Relaxed surfaces of KNa2PO4 (I-42m)

Miller indices refer to the conventional cell with roughly a = 5.4 Å, c = 7.5 Å. A slab's termination, or an adsorbate's site, needn't be the most stable one. Unless it was free, the lattice is the bulk crystal's, which may come from another functional.

A (114) slab (7 K, 14 Na, 28 O and 7 P atoms), relaxed in r2SCAN with the first 19 atoms held:
56
Lattice="7.8981 0 0 3.9491 8.6578 0 0 0 27.4016" pbc="T T F"
K 3.949 2.906 11.824
P 7.898 2.906 11.824
O 7.898 4.431 12.105
Na 5.924 5.433 12.633
Na 9.873 5.433 12.633
O 6.622 7.6 12.638
O 9.174 7.6 12.638
O 7.898 2.102 13.151
K 3.949 7.961 13.442
P 7.898 7.961 13.442
O 3.949 0.828 13.723
Na 1.975 1.831 14.251
Na 5.924 1.831 14.251
O 2.673 3.997 14.256
O 5.225 3.997 14.256
O 7.898 7.158 14.769
P 3.949 4.358 15.06
K 7.898 4.358 15.06
O 3.949 5.884 15.341
K 10.272 7.809 7.577
O 4.981 1.518 7.952
O 7.858 7.88 8.136
O 2.414 1.23 8.234
Na 5.663 7.594 8.182
P 3.83 0.716 8.583
Na 2.047 3.3 9.073
Na 5.746 3.316 9.076
O 2.668 5.542 9.322
O 5.223 5.578 9.31
O 3.943 7.674 9.857
P 3.936 6.108 10.009
O 3.987 0.752 10.133
K 7.974 6.444 10.351
Na 6.075 0.33 10.886
Na 1.844 0.378 10.856
O 6.631 2.537 11.012
O 1.29 2.554 11.047
O 3.947 5.727 11.506
O 1.127 0.416 15.807
Na 9.884 6.872 15.938
Na 5.863 6.942 16.03
O 6.52 0.492 16.275
O 3.951 3.538 16.391
K 3.797 0.792 16.454
P 7.941 0.89 16.806
O 8.009 2.435 16.929
O 7.037 5.534 17.26
Na 6.059 3.594 17.497
Na 1.929 3.708 17.574
O 9.433 5.836 18.003
O 0.25 0.214 18.181
O 7.827 7.711 18.307
P 7.942 6.145 18.36
Na 10.083 7.987 18.522
O 7.506 5.643 19.727
K 5.759 7.62 19.834
